Crystal record: Zn2SeCl2 (P-3m1)

This crystal was built from Ca2SCl2 (P-3m1; itself a constructed crystal) by replacing Ca by Zn, then replacing S by Se.

How was it computed?
VASP relaxed the cell in HSE06+D3, with PBE PAW potentials (Cl, Zn, Se), a 520 eV cutoff, Gaussian smearing of 0.02 eV, 25% exact exchange screened at 0.2 1/Å, and energies, forces and stresses corrected to twice the k-points along each axis by r2SCAN's change. That geometry also served for all-electron LDA+U (Elk; U - J of 7.5 eV on Zn 3d in the fully localised limit and Gaussian smearing of 0.05 eV). A copy was also relaxed with r2SCAN+D3(BJ) (our DFT code).

Computing times, on virtual CPUs of a shared AMD EPYC server
Method | k-points | One run
HSE06+D3 (VASP) | 4×4×2 | not given
r2SCAN+D3(BJ) (our DFT code) | 7×7×3 | 16 s on 1 CPU
LDA+U (Elk) | 7×7×3 | not given
r2SCAN+D3(BJ) (GPAW) | 7×7×3 | not given
TASK (VASP) | 7×7×3 | not given
M06-SX (VASP) | 4×4×2 | not given
RPA@r2SCAN (VASP) | n/a | not given
One run is the wall time to compute the 5-atom cell from scratch, at fixed geometry with those k-points, plus any analysis of its bands, orbitals and charges, which differs between methods. Semilocal runs correct the energies, forces and stresses of HSE06+D3 (VASP) for a coarse k-mesh, and a single run's time leaves them out. The RPA's time for a cell covers about twenty starts of its program, on the primitive cell and several k-meshes, which count as one run.

HSE06+D3 (VASP): In tests on layered crystals, this functional mostly had a layer's own lattice within 1%, but put the layers 2 to 3% too far apart. The HSE06+D3 k-mesh is coarse, which can put its gap about 0.05 eV off.

Where are the atoms?
The crystal is trigonal (P-3m1). Its primitive cell in JSON:
{"lattice_angstrom": [[3.6596, 0.0, 0.0], [-1.8298, 3.1693, 0.0], [0.0, 0.0, 8.9885]], "species": ["Se", "Cl", "Cl", "Zn", "Zn"], "fractional": [[0.0, 0.0, 0.0], [0.3333, 0.6667, 0.679], [0.6667, 0.3333, 0.321], [0.3333, 0.6667, 0.1737], [0.6667, 0.3333, 0.8263]]}

What does the calculation predict?
Method | Band gap (eV) | Formation energy (eV/atom) | Volume per atom (Å³) | Harmonic-mean electron mass (m_e)
HSE06+D3 | 1.59 | n/a | 20.85 | n/a
r2SCAN+D3(BJ) | 1.06 | −1.019 | 20.19 | 0.301
LDA+U | 0.70 | n/a | n/a | n/a

In HSE06+D3 the gap is indirect; the valence edge is mainly Se p; the conduction edge is mainly Zn s.

What is known of its stability?
At 0 K, HSE06+D3 finds no imaginary vibration at the zone centre, though rVV10 in our DFT code finds a vibration that is very soft or unstable. The RPA's numerical error is about 5 meV per atom in a crystal with a clear gap and 15 in one without, or at times three times that, so it doesn't resolve smaller differences. In RPA@r2SCAN (VASP), at the HSE06+D3 geometry, this crystal's formation energy from the elements is −1.032 eV/atom.